Relaxed point defects in Ag2BaSnS4 (I-42m)

Each is one defect in a periodic cell, named by the atoms that it adds and removes. Nearby atoms may have rearranged, and its site needn't be the most stable one. Unless it was free, the lattice is the bulk crystal's, which may come from another functional.

One Ag vacancy (Ag11Ba6S24Sn6, charge -1), loosely relaxed in r2SCAN:
47
Lattice="-6.9732 0 8.2734 -6.9732 0 -8.2734 -3.4866 -10.4599 -4.1367" pbc="T T T"
Ba -10.443 -10.434 -12.366
S -9.006 -9.09 -9.716
Sn -10.395 -10.442 -8.316
Ba -7.027 -6.965 -8.316
S -11.82 -9.086 -6.926
S -9.099 -4.871 -6.925
Ag -13.933 -10.413 -6.205
Ag -7.005 -3.512 -6.2
Ag -10.462 -6.986 -6.143
S -8.364 -8.345 -5.534
S -12.535 -5.593 -5.528
S -5.592 -5.609 -5.518
S -8.326 -1.406 -5.496
Ba -10.46 -10.44 -4.144
Sn -6.945 -7.013 -4.115
Sn -13.967 -6.93 -4.114
Ba -10.429 -3.498 -4.138
Ba -3.53 -3.54 -4.091
S -12.561 -8.359 -2.789
S -8.35 -5.611 -2.766
S -5.591 -8.41 -2.727
S -15.312 -5.522 -2.729
S -5.589 -1.374 -2.735
Ag -6.962 -10.454 -2.375
Ag -13.928 -3.473 -2.368
Ag -10.469 -6.986 -2.093
Ag -3.508 -0.021 -2.02
Ag -7.007 -3.469 -1.835
S -9.095 -9.06 -1.358
S -11.815 -4.897 -1.394
S -4.942 -4.838 -1.411
S -9.078 -2.089 -1.356
S -2.09 -2.088 -1.35
Sn -10.475 -10.44 0.017
Ba -6.919 -6.99 -0.035
Sn -10.462 -3.518 0.006
Sn -3.529 -3.494 -0.038
S -11.862 -9.066 1.407
S -9.04 -4.886 1.379
S -11.854 -2.164 1.392
S -4.849 -2.07 1.412
Ag -10.452 -6.962 1.956
Ag -6.959 -3.485 2.092
Ag -10.464 -0.048 2.31
S -8.352 -8.334 2.755
S -8.375 -1.389 2.78
S -5.579 -1.386 5.516

One Ba vacancy (Ag12Ba5S24Sn6, charge -2), relaxed in r2SCAN:
47
Lattice="-6.9732 0 8.2734 -6.9732 0 -8.2734 -3.4866 -10.4599 -4.1367" pbc="T T T"
S -9.014 -9.01 -9.467
S -9.072 -4.855 -6.929
S -11.853 -9.09 -6.835
Ag -10.444 -6.987 -6.287
Ag -6.886 -10.412 -6.178
Ag -7.003 -3.401 -6.223
S -8.346 -8.343 -5.479
S -12.53 -5.561 -5.526
S -5.606 -5.578 -5.488
S -8.404 -1.422 -5.37
Sn -13.958 -6.985 -4.206
Ba -10.458 -10.45 -4.14
Sn -6.948 -6.989 -4.076
Ba -10.456 -3.504 -4.143
Ba -3.482 -3.492 -4.132
Sn -6.973 0.001 -4.114
S -12.562 -8.347 -2.8
S -15.298 -5.584 -2.788
S -5.576 -8.358 -2.7
S -8.371 -5.561 -2.749
S -5.567 -1.379 -2.717
Ag -14.047 -10.41 -2.105
Ag -3.428 -7.056 -2.103
Ag -6.96 -3.471 -2.084
Ag -13.927 -3.42 -2.094
Ag -10.479 -6.973 -2.048
Ag -10.573 -0.044 -2.013
S -2.093 -2.111 -1.456
S -9.055 -9.085 -1.431
S -4.869 -4.924 -1.384
S -11.841 -4.846 -1.358
S -9.076 -2.091 -1.326
Sn -3.469 -3.472 -0.079
Sn -10.462 -10.457 -0.033
Ba -6.969 -7.013 -0.007
Ba -13.939 -6.918 0.001
Sn -10.473 -3.466 0.062
S -11.887 -9.02 1.219
S -4.853 -2.106 1.333
S -9.068 -4.92 1.369
S -11.832 -2.119 1.471
Ag -3.41 -0.036 1.992
Ag -10.51 -7.041 2.079
Ag -6.99 -3.468 2.05
S -8.355 -8.346 2.685
S -8.379 -1.362 2.695
S -5.545 -1.445 5.338

One interstitial Ag atom (Ag13Ba6S24Sn6, charge +1), relaxed in r2SCAN:
49
Lattice="-6.9732 0 8.2734 -6.9732 0 -8.2734 -3.4866 -10.4599 -4.1367" pbc="T T T"
S -9.095 -9.062 -9.673
S -11.879 -9.11 -6.939
S -9.086 -4.942 -6.914
Ag -10.487 -7.018 -6.737
Ag -7.047 -3.493 -5.686
S -8.356 -8.41 -5.573
S -12.576 -5.61 -5.54
S -5.636 -5.571 -5.548
S -8.42 -1.38 -5.457
Sn -6.986 -6.999 -4.174
Ba -3.49 -10.446 -4.139
Sn -13.922 -7.006 -4.109
Ba -10.458 -3.689 -4.144
Ag -10.432 -0.124 -4.111
Sn -6.92 -0.025 -4.132
Ag -7.035 -10.445 -2.815
S -5.624 -8.415 -2.794
S -12.543 -8.44 -2.736
S -15.254 -5.573 -2.73
S -8.324 -5.606 -2.735
S -5.615 -1.475 -2.747
Ag -13.887 -3.482 -2.584
Ag -7.002 -3.523 -2.622
Ag -3.508 -0.048 -1.611
Ag -10.462 -7.035 -1.535
Ag -3.484 -7.001 -1.516
S -11.818 -4.929 -1.394
S -4.8 -4.914 -1.448
S -9.125 -2.101 -1.354
S -2.052 -2.085 -1.429
S -9.008 -9.093 -1.322
Ag -10.462 -0.02 -1.27
Sn -3.429 -3.514 -0.055
Ba -13.943 -6.989 -0.012
Ba -6.971 -6.852 -0.009
Sn -10.501 -3.512 0.022
Ba -6.971 -0.064 -0.012
S -4.792 -2.116 1.344
S -11.803 -9.067 1.405
S -9.127 -4.917 1.413
S -11.858 -2.098 1.429
Ag -10.497 -6.973 1.547
Ag -10.469 -0.033 1.647
Ag -6.96 -3.535 2.622
S -8.302 -1.45 2.712
S -8.299 -8.399 2.753
Ba -10.452 -3.542 4.135
Sn -7.007 -0.019 4.124
S -5.507 -1.403 5.422

One interstitial Ba atom (Ag12Ba7S24Sn6, charge +2), relaxed in r2SCAN:
49
Lattice="-6.9732 0 8.2734 -6.9732 0 -8.2734 -3.4866 -10.4599 -4.1367" pbc="T T T"
S -9 -8.971 -9.703
Ba -13.859 -10.453 -8.324
Sn -10.189 -10.446 -8.275
S -11.591 -9.013 -6.903
S -8.987 -4.886 -6.853
Ag -10.385 -6.896 -6.772
S -12.583 -5.588 -5.568
Ag -6.836 -3.585 -5.62
S -5.501 -5.651 -5.466
S -8.074 -1.463 -5.489
S -8.262 -8.464 -5.352
Sn -13.943 -7.061 -4.222
Ba -3.611 -10.353 -4.098
Ba -10.446 -3.851 -4.15
Sn -6.907 -6.97 -4.047
Ag -7.338 -10.167 -3.34
S -12.531 -8.374 -2.809
S -8.27 -5.546 -2.683
S -5.476 -1.43 -2.698
Ag -14.006 -3.595 -2.594
Ag -6.92 -3.463 -2.582
S -5.653 -8.39 -2.523
Ag -13.912 -10.407 -2.298
Ag -3.382 -0.053 -1.944
S -9.168 -2.074 -1.576
Ag -10.521 -6.94 -1.516
Ag -3.486 -6.896 -1.51
S -9.214 -9.029 -1.416
S -11.872 -4.878 -1.421
S -1.986 -2.103 -1.363
S -4.767 -4.758 -1.328
Ag -10.813 -0.262 -0.917
Sn -10.473 -3.475 -0.075
Ba -13.926 -6.941 -0.004
Ba -6.948 -6.599 0.016
Ba -7.101 -0.095 -0.045
Sn -3.369 -3.402 0.08
S -11.8 -1.981 1.256
S -11.844 -9.015 1.365
S -9.14 -4.838 1.381
Ag -10.401 -6.976 1.532
S -4.666 -1.967 1.532
S -8.237 -8.484 2.558
Ag -6.962 -3.516 2.651
S -8.368 -1.468 2.694
Sn -7.109 -0.021 4.101
Ba -10.425 -3.522 4.151
S -8.363 -5.682 5.43
S -5.721 -1.459 5.48

One interstitial Sn atom (Ag12Ba6S24Sn7, charge +2), relaxed in r2SCAN:
49
Lattice="-6.9732 0 8.2734 -6.9732 0 -8.2734 -3.4866 -10.4599 -4.1367" pbc="T T T"
S -9.071 -9.059 -9.701
S -11.742 -9.04 -6.937
S -9.013 -4.896 -6.894
Ag -10.429 -6.931 -6.742
Ag -6.934 -3.532 -5.704
S -12.586 -5.609 -5.577
S -8.349 -8.43 -5.522
S -5.586 -5.631 -5.498
S -8.322 -1.444 -5.396
Sn -13.927 -7.033 -4.169
Ba -3.505 -10.431 -4.141
Sn -6.981 -7.019 -4.137
Ba -10.467 -3.772 -4.147
Sn -10.398 -0.008 -4.076
Sn -6.812 -0.032 -4.118
Ag -7.04 -10.431 -2.881
S -12.559 -8.457 -2.791
S -15.309 -5.646 -2.794
S -5.643 -8.425 -2.698
S -8.313 -5.601 -2.72
S -5.577 -1.493 -2.7
Ag -14.002 -3.542 -2.591
Ag -6.956 -3.546 -2.636
Ag -3.482 -0.037 -1.636
Ag -10.549 -6.996 -1.526
Ag -3.462 -6.977 -1.507
S -9.132 -9.037 -1.355
S -11.878 -4.908 -1.413
S -4.768 -4.876 -1.398
S -9.166 -2.09 -1.42
S -2.041 -2.074 -1.408
Ag -10.486 -0.053 -1.165
Ba -13.945 -7.002 -0.007
Ba -6.981 -6.721 -0.025
Sn -10.536 -3.503 -0.011
Sn -3.398 -3.477 -0.005
Ba -6.97 -0.087 -0.007
S -11.816 -9.067 1.411
S -9.155 -4.895 1.381
S -11.882 -2.087 1.399
S -4.756 -2.09 1.428
Ag -10.511 -6.962 1.529
Ag -10.47 -0.041 1.704
S -8.262 -8.444 2.64
Ag -7.015 -3.563 2.631
S -8.341 -1.466 2.674
Ba -10.453 -3.548 4.133
Sn -7.081 -0.03 4.1
S -5.621 -1.484 5.394

One interstitial Sn atom (Ag12Ba6S24Sn7, charge +1, atomic moments summing to 0.5 μB), relaxed in r2SCAN:
49
Lattice="-6.9732 0 8.2734 -6.9732 0 -8.2734 -3.4866 -10.4599 -4.1367" pbc="T T T"
S -9.021 -8.999 -9.718
S -11.63 -9.124 -6.902
S -9.045 -4.862 -6.878
Ag -10.475 -6.903 -6.756
Ag -6.967 -3.536 -5.688
S -8.373 -8.379 -5.555
S -12.561 -5.622 -5.578
S -5.58 -5.596 -5.553
S -8.181 -1.36 -5.551
Sn -13.938 -7.047 -4.212
Sn -6.992 -6.967 -4.191
Sn -6.703 -0.037 -4.165
Ba -10.479 -3.62 -4.096
Sn -10.166 -0.027 -3.979
Ag -7.059 -10.348 -2.773
S -12.589 -8.448 -2.818
S -5.604 -8.36 -2.807
S -15.318 -5.669 -2.814
S -8.334 -5.589 -2.753
S -5.531 -1.508 -2.717
Ag -14.047 -3.558 -2.602
Ag -6.961 -3.541 -2.619
Ag -10.629 -6.955 -1.553
Ag -3.502 -0.003 -1.589
S -9.267 -9.001 -1.453
Ag -3.511 -6.971 -1.501
S -11.887 -4.856 -1.387
S -4.815 -4.869 -1.365
S -2.095 -2.088 -1.398
S -9.093 -2.162 -1.312
Ag -10.539 -0.165 -1.115
Ba -7.013 -6.902 -0.09
Ba -13.955 -6.956 -0.012
Sn -3.448 -3.458 0.02
Ba -6.966 -0.081 0.013
Sn -10.478 -3.562 0.061
S -11.881 -9.086 1.369
S -9.117 -4.988 1.427
S -11.839 -2.105 1.406
Ag -10.507 -7.037 1.526
S -4.755 -2.042 1.47
Ag -10.449 -0.056 1.722
S -8.24 -8.503 2.609
Ag -7.019 -3.585 2.619
S -8.351 -1.487 2.693
Ba -10.486 -10.444 4.091
Ba -10.451 -3.568 4.14
Sn -7.069 -0.025 4.088
S -5.734 -1.469 5.488

Ag in place of one Ba atom (Ag13Ba5S24Sn6, charge -1), relaxed in r2SCAN:
48
Lattice="-6.9732 0 8.2734 -6.9732 0 -8.2734 -3.4866 -10.4599 -4.1367" pbc="T T T"
S -8.996 -8.953 -9.518
Sn -10.382 -10.417 -8.257
Ag -7.043 -1.916 -8.092
S -11.798 -9.051 -6.877
S -9.111 -4.874 -6.876
Ag -10.461 -6.976 -6.762
Ag -6.716 -10.275 -5.551
S -12.575 -5.47 -5.576
Ag -7.043 -3.568 -5.563
S -8.295 -8.305 -5.492
S -5.56 -5.549 -5.486
S -8.263 -1.408 -5.466
Ba -10.461 -10.392 -4.159
Sn -13.956 -6.915 -4.23
Ba -10.461 -3.444 -4.157
Sn -6.935 -6.938 -4.07
S -12.601 -8.311 -2.827
Ag -14.208 -10.252 -2.699
S -5.572 -8.339 -2.706
S -8.295 -5.472 -2.724
S -5.53 -1.36 -2.707
Ag -13.946 -3.469 -2.608
Ag -6.983 -3.375 -2.575
Ag -3.53 -7.002 -1.578
Ag -10.508 -6.973 -1.525
Ag -10.859 -0.102 -1.459
S -9.097 -9.016 -1.44
S -11.791 -4.839 -1.445
S -4.809 -4.847 -1.423
S -9.134 -1.973 -1.414
S -2.036 -2.033 -1.305
Sn -10.51 -10.407 -0.074
Ba -6.965 -6.979 -0.017
Ba -13.932 -6.888 -0.006
Sn -10.416 -3.456 -0.044
Sn -3.496 -3.458 0.002
S -11.886 -8.985 1.243
S -11.823 -2.026 1.312
S -9.109 -4.879 1.368
S -4.798 -2.007 1.384
Ag -3.276 -0.037 1.529
Ag -10.433 -7.004 1.562
Ag -7.013 -3.416 2.606
S -8.386 -1.347 2.65
S -8.341 -8.289 2.651
Ba -10.452 -3.442 4.121
S -5.622 -1.418 5.334
S -8.334 -5.536 5.487

Ag in place of one Sn atom (Ag13Ba6S24Sn5, charge -3), relaxed in r2SCAN:
48
Lattice="-6.9732 0 8.2734 -6.9732 0 -8.2734 -3.4866 -10.4599 -4.1367" pbc="T T T"
S -8.986 -9.01 -9.64
Ba -6.972 -0.006 -7.948
S -11.948 -8.993 -6.879
S -9.129 -4.965 -6.902
Ag -10.482 -7.038 -6.765
Ag -13.938 -10.418 -6.633
Ag -6.951 -3.467 -5.694
S -8.297 -8.385 -5.59
S -8.497 -1.545 -5.606
S -5.589 -5.591 -5.471
S -12.629 -5.513 -5.526
Sn -13.946 -6.967 -4.152
Ba -10.49 -3.483 -4.211
Sn -6.968 -7.054 -4.135
Ba -3.459 -3.474 -4.067
Ag -7.012 -0.103 -4.136
S -12.463 -8.331 -2.842
S -8.347 -5.594 -2.794
S -15.261 -5.529 -2.757
S -5.626 -8.365 -2.666
S -5.482 -1.543 -2.726
Ag -7.014 -3.461 -2.522
Ag -3.505 -0.065 -2.305
Ag -10.47 -6.91 -2.24
Ag -13.899 -3.468 -2.125
Ag -13.966 -10.416 -1.727
Ag -3.442 -7.022 -1.522
S -9.129 -2.121 -1.473
S -9.063 -9.041 -1.389
S -4.799 -4.938 -1.394
S -11.85 -4.853 -1.344
S -1.995 -2.105 -1.306
Ba -6.992 -0.014 -0.329
Ba -13.967 -6.995 -0.063
Sn -10.463 -10.399 -0.005
Sn -3.477 -3.47 0.001
Sn -10.468 -3.436 0
Ba -6.953 -6.966 0.059
S -9.075 -4.843 1.35
S -4.958 -2.101 1.305
S -11.859 -9.067 1.405
S -11.796 -2.115 1.476
Ag -7.02 -3.444 2.053
Ag -10.47 -6.936 2.215
Ag -3.496 -0.031 2.348
S -8.365 -1.315 2.744
S -8.457 -8.326 2.816
S -5.579 -1.334 5.504

Ag in place of one Sn atom (Ag13Ba6S24Sn5, charge -2, atomic moments summing to 0.8 μB), relaxed in r2SCAN:
48
Lattice="-6.9732 0 8.2734 -6.9732 0 -8.2734 -3.4866 -10.4599 -4.1367" pbc="T T T"
S -9.074 -9.14 -9.52
Ba -6.994 -6.976 -8.292
Ba -6.973 -0.013 -8.039
S -11.895 -9.14 -6.994
S -9.26 -5.046 -6.962
Ag -10.518 -7.145 -6.931
Ag -13.945 -10.43 -6.781
Ag -6.99 -10.353 -6.768
S -8.6 -1.6 -5.822
S -8.33 -8.339 -5.575
S -12.679 -5.538 -5.477
S -5.647 -5.505 -5.494
Ag -6.746 -3.226 -5.493
Ba -10.5 -10.423 -4.387
Ba -10.515 -3.503 -4.247
Ag -7.005 -0.595 -4.185
Sn -13.997 -6.995 -4.125
Sn -6.977 -7.004 -4.13
S -12.504 -8.33 -2.794
S -8.377 -5.588 -2.764
S -5.556 -8.294 -2.69
S -15.369 -5.662 -2.657
S -5.361 -1.496 -2.605
Ag -6.927 -3.452 -2.43
Ag -10.506 -6.898 -2.35
Ag -13.956 -3.56 -1.725
Ag -3.424 -7.04 -1.634
Ag -13.971 -10.413 -1.481
Ag -6.919 -10.372 -1.548
S -4.86 -4.877 -1.49
S -9.054 -2.137 -1.52
S -9.041 -9.028 -1.403
S -1.993 -2.136 -1.367
S -11.865 -4.82 -1.338
Sn -10.413 -10.391 0.015
Sn -3.514 -3.453 -0.036
Sn -10.435 -3.399 -0.028
Ba -6.949 -6.961 0.075
S -9.066 -4.819 1.333
S -4.974 -2.087 1.284
S -11.83 -9.04 1.418
S -11.733 -2.037 1.447
Ag -6.995 -3.447 1.896
Ag -10.497 -6.847 2.325
S -8.499 -8.312 2.804
S -8.339 -1.279 2.755
Ba -10.329 -3.468 4.182
S -5.557 -1.334 5.533

Ba in place of one Sn atom (Ag12Ba7S24Sn5, charge -2), relaxed in r2SCAN:
48
Lattice="-6.9732 0 8.2734 -6.9732 0 -8.2734 -3.4866 -10.4599 -4.1367" pbc="T T T"
S -8.798 -8.828 -10.125
S -9.124 -5.004 -6.929
Ag -10.558 -6.994 -6.754
S -12.091 -8.88 -6.473
S -8.603 -1.702 -5.954
S -8.336 -8.45 -5.584
Ag -6.977 -3.533 -5.643
S -5.614 -5.636 -5.46
S -12.64 -5.527 -5.483
Ba -10.51 -3.557 -4.225
Ba -6.956 -0.013 -4.187
Sn -6.971 -7.137 -4.133
Sn -13.962 -7.025 -4.132
Ba -3.473 -3.542 -4.036
S -12.425 -8.282 -2.755
S -8.326 -5.636 -2.8
S -5.581 -8.426 -2.676
Ag -10.425 -0.009 -2.708
Ag -7.036 -3.491 -2.558
Ag -3.471 -0.053 -2.484
S -5.378 -1.678 -2.36
Ag -10.474 -6.826 -2.337
Ag -13.886 -3.469 -2.138
Ag -13.961 -10.457 -1.534
Ag -3.419 -6.993 -1.501
S -9.084 -2.091 -1.468
S -9.04 -9.047 -1.394
S -2.005 -2.142 -1.382
S -4.813 -4.974 -1.322
S -11.84 -4.795 -1.326
Ba -13.944 -6.918 -0.093
Sn -10.458 -10.384 -0.013
Sn -10.479 -3.36 0.013
Sn -3.47 -3.444 0.019
Ba -6.991 -0.026 0.008
Ba -6.986 -6.913 0.092
S -11.865 -9.035 1.368
S -9.096 -4.776 1.36
S -4.968 -2.145 1.389
S -11.865 -2.066 1.48
Ag -7.016 -3.48 2.034
Ag -10.458 -6.857 2.28
Ag -3.478 -0.044 2.546
S -8.482 -8.282 2.731
S -8.387 -1.343 2.81
S -8.282 -5.494 5.474
S -5.565 -1.335 5.472
Ba -6.969 -0.005 8.242

Ba in place of one Sn atom (Ag12Ba7S24Sn5, charge -1, atomic moments summing to 0.8 μB), loosely relaxed in r2SCAN:
48
Lattice="-6.9732 0 8.2734 -6.9732 0 -8.2734 -3.4866 -10.4599 -4.1367" pbc="T T T"
S -8.815 -8.836 -10.11
S -9.155 -5.002 -6.983
Ag -10.608 -6.949 -6.746
S -12.101 -8.865 -6.477
S -8.595 -1.696 -5.958
Ag -6.982 -3.535 -5.686
S -8.355 -8.425 -5.616
S -12.64 -5.555 -5.479
S -5.626 -5.62 -5.47
Ba -10.502 -3.557 -4.228
Ba -6.951 -0.032 -4.16
Sn -13.971 -7.066 -4.135
Sn -6.978 -7.131 -4.139
Ba -3.458 -3.533 -4.064
S -8.34 -5.634 -2.806
S -5.567 -8.401 -2.671
S -12.432 -8.293 -2.74
Ag -10.44 -0.023 -2.637
Ag -6.982 -3.539 -2.475
Ag -3.456 -0.062 -2.505
Ag -10.491 -6.824 -2.322
S -5.348 -1.681 -2.303
Ag -13.886 -3.511 -2.125
Ag -13.951 -10.437 -1.542
Ag -3.37 -6.938 -1.531
S -9.045 -2.076 -1.485
S -9.029 -9.055 -1.383
S -4.837 -4.969 -1.353
S -1.999 -2.166 -1.417
S -11.82 -4.779 -1.32
Ba -13.912 -6.913 -0.082
Sn -10.453 -10.398 -0.008
Sn -3.504 -3.412 -0.013
Sn -10.456 -3.336 0.013
Ba -6.982 -0.002 0.03
Ba -7.021 -6.92 0.082
S -11.876 -9.052 1.37
S -9.087 -4.767 1.366
S -4.973 -2.142 1.406
S -11.849 -2.039 1.481
Ag -7.001 -3.491 2.01
Ag -10.47 -6.851 2.303
Ag -3.475 -0.044 2.548
S -8.501 -8.294 2.717
S -8.388 -1.341 2.799
S -8.309 -5.535 5.479
S -5.569 -1.36 5.473
Ba -6.982 -0.015 8.243

Sn in place of one S atom (Ag12Ba6S23Sn7, charge -2), loosely relaxed in r2SCAN:
48
Lattice="-6.9732 0 8.2734 -6.9732 0 -8.2734 -3.4866 -10.4599 -4.1367" pbc="T T T"
Sn -8.965 -9.001 -9.746
Ag -7.533 -9.885 -7.347
Ag -9.939 -7.563 -7.306
S -9.092 -4.9 -6.872
S -11.969 -9.207 -6.75
Ag -7.063 -3.472 -6.328
Ag -14.071 -10.459 -6.07
S -12.472 -5.687 -5.639
S -8.366 -8.364 -5.411
S -5.558 -5.6 -5.366
S -8.608 -1.587 -5.374
Sn -13.892 -6.961 -4.192
Ba -10.447 -10.449 -4.136
Ba -10.542 -3.638 -4.127
Ba -3.563 -3.389 -4.067
Sn -7.127 -0.133 -4.124
Sn -6.928 -7.058 -4.04
S -12.421 -8.247 -2.799
S -8.312 -5.616 -2.681
S -5.592 -8.461 -2.648
S -5.746 -1.514 -2.615
Ag -7.163 -3.497 -2.185
Ag -13.947 -3.377 -2.166
Ag -10.401 -6.926 -2.012
Ag -13.636 -10.336 -1.654
Ag -3.137 -6.589 -1.595
S -4.894 -4.853 -1.368
S -11.776 -4.797 -1.39
S -2.144 -2.09 -1.414
S -9.08 -9.057 -1.316
S -9.14 -2.04 -1.22
Sn -10.481 -10.446 0.03
Ba -6.882 -7.041 0.046
Sn -3.478 -3.47 0.006
Ba -0.106 -0.069 -0.004
Ba -13.705 -6.712 0.062
Sn -10.491 -3.452 0.118
S -9.103 -4.885 1.445
S -4.915 -2.133 1.391
S -11.858 -9.107 1.459
S -11.951 -2.143 1.482
Ag -3.531 -0.045 1.99
Ag -10.507 -6.992 2.107
Ag -6.934 -3.649 2.15
S -8.255 -1.467 2.746
S -8.419 -8.317 2.792
S -8.219 -5.403 5.369
S -5.571 -1.389 5.494

Sn in place of one S atom (Ag12Ba6S23Sn7, charge -1, atomic moments summing to 0.6 μB), loosely relaxed in r2SCAN:
48
Lattice="-6.9732 0 8.2734 -6.9732 0 -8.2734 -3.4866 -10.4599 -4.1367" pbc="T T T"
Sn -8.94 -8.984 -9.449
Ag -7.33 -10.109 -7.187
Ag -10.106 -7.327 -7.153
S -9.076 -4.851 -6.92
S -11.963 -9.188 -6.784
Ag -6.99 -3.481 -6.336
S -12.498 -5.686 -5.639
S -8.341 -8.355 -5.531
S -8.611 -1.586 -5.463
S -5.542 -5.587 -5.398
Sn -13.896 -6.957 -4.165
Ba -10.438 -10.43 -4.147
Sn -6.937 -7.048 -4.099
Ba -10.548 -3.629 -4.142
Ba -3.525 -3.43 -4.09
Sn -7.201 -0.214 -4.112
S -12.45 -8.282 -2.783
S -12.538 -1.403 -2.776
S -5.559 -8.414 -2.696
S -8.333 -5.635 -2.733
S -5.732 -1.522 -2.647
Ag -7.032 -10.439 -2.155
Ag -10.443 -6.905 -2.054
Ag -7.112 -3.546 -2.111
Ag -13.999 -3.381 -2.135
Ag -10.565 -0.009 -1.94
Ag -13.697 -10.37 -1.656
Ag -3.254 -6.707 -1.628
S -4.893 -4.856 -1.371
S -11.803 -4.769 -1.391
S -2.172 -2.035 -1.449
S -9.076 -9.035 -1.344
S -9.095 -2.055 -1.261
Sn -10.44 -10.453 0.01
Ba -6.929 -7.027 0.031
Sn -3.489 -3.43 -0.023
Ba -0.111 -0.082 0.015
Ba -13.69 -6.727 0.076
Sn -10.474 -3.438 0.089
S -11.825 -9.117 1.443
S -9.103 -4.885 1.425
S -4.912 -2.107 1.38
S -11.9 -2.088 1.47
Ag -10.471 -6.997 2.131
Ag -6.937 -3.624 2.11
S -8.254 -1.449 2.734
S -8.425 -8.361 2.871
S -8.25 -5.46 5.436
